Relaxed structures: SnSb2Te4 on SnS

In the stack, the two sheets are strained by up to about 3% to share a cell.

The stack (S24Sb26Sn37Te52), relaxed in r2SCAN+rVV10:
139
Lattice="15.4231 0 0 7.4088 13.5271 0 0 0 31.3955" pbc="T T F"
Sn 12.701 0.668 7.01
Sn 6.899 1.805 7.039
Sn 16.523 2.93 7.023
Sn 10.703 4.06 7.032
Sn 4.906 5.195 7.009
Sn 14.517 6.322 7.023
Sn 8.707 7.444 7.023
Sn 18.323 8.575 6.983
Sn 12.509 9.7 7.038
Sn 6.701 10.814 6.999
Sn 16.31 11.951 7.015
Sn 10.508 13.069 7.042
S 13.222 3.264 7.346
S 22.637 13.411 7.3
S 9.411 1.009 7.408
S 3.614 2.132 7.376
S 7.408 4.389 7.434
S 17.028 5.52 7.393
S 11.211 6.642 7.424
S 5.406 7.775 7.408
S 15.019 8.902 7.437
S 9.216 10.029 7.392
S 18.825 11.157 7.39
S 13.022 12.28 7.425
S 4.516 4.975 9.546
S 17.939 8.356 9.519
S 6.316 10.594 9.548
S 12.337 0.438 9.567
S 6.506 1.575 9.586
S 16.157 2.706 9.572
S 10.326 3.82 9.589
S 14.141 6.09 9.564
S 8.313 7.214 9.569
S 12.117 9.47 9.583
S 15.926 11.723 9.559
S 10.121 12.851 9.596
Sn 0.166 0.099 9.856
Sn 3.979 2.387 9.921
Sn 13.632 3.494 9.882
Sn 17.432 5.777 9.926
Sn 9.586 10.256 9.948
Sn 19.223 11.366 9.937
Sn 9.823 1.224 9.951
Sn 7.815 4.626 9.978
Sn 11.626 6.884 9.963
Sn 5.798 8.002 9.959
Sn 15.431 9.145 9.972
Sn 13.402 12.52 9.971
Te 0.344 0.218 13.347
Te 4.472 1.219 13.31
Te 8.569 2.307 13.297
Te 12.681 3.323 13.329
Te 16.824 4.34 13.299
Te 5.548 5.408 13.28
Te 9.658 6.432 13.284
Te 13.783 7.482 13.279
Te 17.933 8.528 13.28
Te 6.642 9.569 13.289
Te 10.787 10.616 13.306
Te 14.908 11.642 13.292
Te 19.016 12.721 13.307
Sb 6.831 0.526 14.978
Sb 10.948 1.578 14.993
Sb 15.097 2.623 15.009
Sb 3.801 3.651 14.969
Sb 7.919 4.694 14.963
Sb 12.046 5.743 14.97
Sb 16.189 6.776 14.957
Sb 4.899 7.807 14.959
Sb 9.018 8.85 14.962
Sb 13.157 9.888 14.967
Sb 17.279 10.932 14.966
Sb 21.403 11.974 14.993
Sb 10.126 13.012 15.01
Te 18.567 6.067 16.947
Te 13.337 0.864 16.972
Te 2.053 1.914 16.963
Te 6.175 2.947 16.967
Te 10.302 3.999 16.982
Te 14.436 5.04 16.968
Te 7.273 7.125 16.965
Te 11.405 8.16 16.965
Te 15.544 9.188 16.958
Te 19.668 10.233 16.962
Te 8.37 11.272 16.956
Te 12.51 12.313 16.969
Te 16.626 13.346 16.984
Sn 0.305 0.171 18.872
Sn 4.442 1.209 18.87
Sn 8.571 2.251 18.864
Sn 12.694 3.295 18.867
Sn 16.824 4.337 18.871
Sn 5.536 5.373 18.866
Sn 9.66 6.409 18.863
Sn 13.789 7.453 18.868
Sn 17.92 8.495 18.869
Sn 6.623 9.531 18.864
Sn 10.759 10.57 18.87
Sn 14.887 11.621 18.866
Sn 19.01 12.657 18.862
Te 6.822 0.508 20.768
Te 10.954 1.552 20.769
Te 15.085 2.591 20.766
Te 3.791 3.633 20.762
Te 7.917 4.676 20.765
Te 12.049 5.715 20.766
Te 16.18 6.755 20.762
Te 4.884 7.797 20.763
Te 9.011 8.841 20.768
Te 13.14 9.875 20.768
Te 17.269 10.913 20.768
Te 21.399 11.959 20.77
Te 10.102 12.997 20.768
Sb 13.342 0.845 22.752
Sb 2.045 1.887 22.754
Sb 6.173 2.932 22.754
Sb 10.304 3.972 22.755
Sb 14.429 5.014 22.756
Sb 18.561 6.053 22.755
Sb 7.271 7.094 22.754
Sb 11.397 8.14 22.751
Sb 15.528 9.179 22.755
Sb 19.659 10.216 22.752
Sb 8.363 11.253 22.75
Sb 12.491 12.296 22.752
Sb 16.622 13.338 22.753
Te 0.3 0.139 24.418
Te 4.43 1.177 24.416
Te 8.557 2.218 24.416
Te 12.687 3.26 24.415
Te 16.817 4.3 24.415
Te 5.522 5.34 24.416
Te 9.648 6.38 24.415
Te 13.777 7.419 24.415
Te 17.909 8.461 24.416
Te 6.613 9.502 24.417
Te 10.743 10.542 24.419
Te 14.872 11.581 24.417
Te 19 12.624 24.417
